Relaxed crystal structures

W2Ga5 (P4/mbm), relaxed in r2SCAN:
{"group": "P4/mbm", "cell": {"a": 9.075, "c": 2.706}, "sites": [["W", "4g", 0.1794, 0.6794, 0], ["Ga", "2c", 0, 0.5, 0.5], ["Ga", "8j", 0.0583, 0.1993, 0.5]]}

Er3Co2Ga9 (Immm), relaxed in r2SCAN:
{"group": "Immm", "cell": {"a": 4.142, "b": 9.354, "c": 12.105}, "sites": [["Er", "2a", 0, 0, 0], ["Er", "4i", 0, 0, 0.304], ["Co", "4h", 0, 0.1762, 0.5], ["Ga", "2d", 0.5, 0, 0.5], ["Ga", "8l", 0, 0.2838, 0.1318], ["Ga", "8l", 0, 0.3632, 0.3496]]}

Sc3CoGa3 (C2/m), relaxed in r2SCAN:
{"group": "C2/m", "cell": {"a": 10.08, "b": 4.053, "c": 13.324, "beta": 110.1}, "sites": [["Sc", "4i", 0.0374, 0, 0.3856], ["Sc", "4i", 0.1007, 0, 0.9218], ["Sc", "4i", 0.2412, 0, 0.2318], ["Co", "4i", 0.2586, 0, 0.5937], ["Ga", "4i", 0.3631, 0, 0.4538], ["Ga", "4i", 0.3844, 0, 0.9233], ["Ga", "4i", 0.4646, 0, 0.7623]]}

DyRhGa5 (P4/mmm), relaxed in r2SCAN:
{"group": "P4/mmm", "cell": {"a": 4.282, "c": 6.811}, "sites": [["Dy", "1a", 0, 0, 0], ["Rh", "1b", 0, 0, 0.5], ["Ga", "1c", 0.5, 0.5, 0], ["Ga", "4i", 0, 0.5, 0.3035]]}

SmCoGa5 (P4/mmm), relaxed in r2SCAN:
{"group": "P4/mmm", "cell": {"a": 4.216, "c": 6.839}, "sites": [["Sm", "1a", 0, 0, 0], ["Co", "1b", 0, 0, 0.5], ["Ga", "1c", 0.5, 0.5, 0], ["Ga", "4i", 0, 0.5, 0.3147]]}

Li3Zn2Ga9 (Immm), relaxed in r2SCAN:
{"group": "Immm", "cell": {"a": 4.104, "b": 9.635, "c": 12.05}, "sites": [["Li", "2a", 0, 0, 0], ["Li", "4i", 0, 0, 0.2911], ["Zn", "4h", 0, 0.1724, 0.5], ["Ga", "2d", 0.5, 0, 0.5], ["Ga", "8l", 0, 0.2878, 0.1505], ["Ga", "8l", 0, 0.3723, 0.3543]]}
